Hexagonal Y3Sc3PtSi2 from first principles

Y3Sc3PtSi2 was built from Y3Sc3RhSi2 (P-62m; itself a constructed crystal) by replacing Rh by Pt.

Method
We optimised the atoms and lattice with plane-wave PBEsol in our DFT code, keeping the symmetry. We then ran the hybrid HSE06 (our DFT code) on the result. For comparison we relaxed it with the machine-learned potential PET-MAD-S 1.6 and r2SCAN (our DFT code).

Computing times, on virtual CPUs of a shared AMD EPYC server
Method | k-points | One run
PBEsol (our DFT code) | 5×5×8 | 27 s on 1 CPU
r2SCAN (our DFT code) | 5×5×8 | 56 s on 1 CPU
HSE06 (our DFT code) | 5×5×8 | 64 s on 6 CPUs
HSE12 (our DFT code) | 5×5×8 | 83 s on 6 CPUs
PET-MAD-S 1.6 | n/a | under 1 s on 1 CPU
One run is the wall time to compute the 9-atom cell from scratch, at fixed geometry with those k-points, plus any analysis of its bands, orbitals and charges, which differs between methods.

HSE06 tends to make a metal's bands too wide and its moments too large, so a GGA is often nearer to measurement. The density of states is a broadened average over interpolated bands, and can be 20% or more from the value at the Fermi level itself.

Properties
Property | PBEsol | HSE06 | PET-MAD-S 1.6 | r2SCAN
Formation energy (eV/atom) | −0.772 | n/a | −0.835 | −0.820
Volume per atom (Å³) | 21.96 | n/a | 22.66 | 22.77
Bulk modulus (GPa) | 85 | n/a | 78 | n/a
Density of states at E_F (states/eV per atom) | 1.46 | 1.11 | n/a | 1.37
Shear modulus (GPa) | 37 | n/a | 37 | n/a
Debye temperature from elasticity (K) | 310 | n/a | 312 | n/a
Highest phonon at Γ (cm⁻¹) | 263 | n/a | 264 | n/a

It has no band gap in PBEsol, and the states at the Fermi level are mainly Sc d and Y d. It has none in HSE06 or HSE12 either.

Stability
At 0 K, PBEsol finds an imaginary vibration in a supercell of 108 atoms, which may only come from too few k-points, though PBEsol in the program VASP finds no imaginary vibration at the zone centre.

Structure
data_Y3Sc3PtSi2
_symmetry_space_group_name_H-M 'P-62m'
_symmetry_Int_Tables_number 189
_cell_length_a 7.392
_cell_length_b 7.392
_cell_length_c 4.176
_cell_angle_alpha 90
_cell_angle_beta 90
_cell_angle_gamma 120
loop_
_atom_site_label
_atom_site_fract_x
_atom_site_fract_y
_atom_site_fract_z
Si1 0.3333 0.6667 0.5
Sc1 0 0.7535 0.5
Y1 0 0.4119 0
Pt1 0 0 0